Relaxed crystal structures

IrAsSe (P213), relaxed in r2SCANh:
{"group": "P2_13", "cell": {"a": 5.952}, "sites": [["Ir", "4a", 0.0046, 0.0046, 0.0046], ["As", "4a", 0.619, 0.619, 0.619], ["Se", "4a", 0.3834, 0.3834, 0.3834]]}

Ge2As2Se5 (P-3m1), relaxed in r2SCAN:
{"group": "P-3m1", "cell": {"a": 3.863, "c": 16.177}, "sites": [["Ge", "2d", "1/3", "2/3", 0.1041], ["As", "2c", 0, 0, 0.3142], ["Se", "1a", 0, 0, 0], ["Se", "2d", "1/3", "2/3", 0.4003], ["Se", "2d", "1/3", "2/3", 0.7954]]}

SbAs2Se6 (C2/c), relaxed in r2SCAN:
{"group": "C2/c", "cell": {"a": 13.919, "b": 10.905, "c": 7.196, "beta": 119.23}, "sites": [["Sb", "4e", 0, 0.0954, 0.25], ["As", "8f", 0.2049, 0.423, 0.3822], ["Se", "8f", 0.0704, 0.43, 0.599], ["Se", "8f", 0.1358, 0.0974, 0.6967], ["Se", "8f", 0.1478, 0.2318, 0.1962]]}
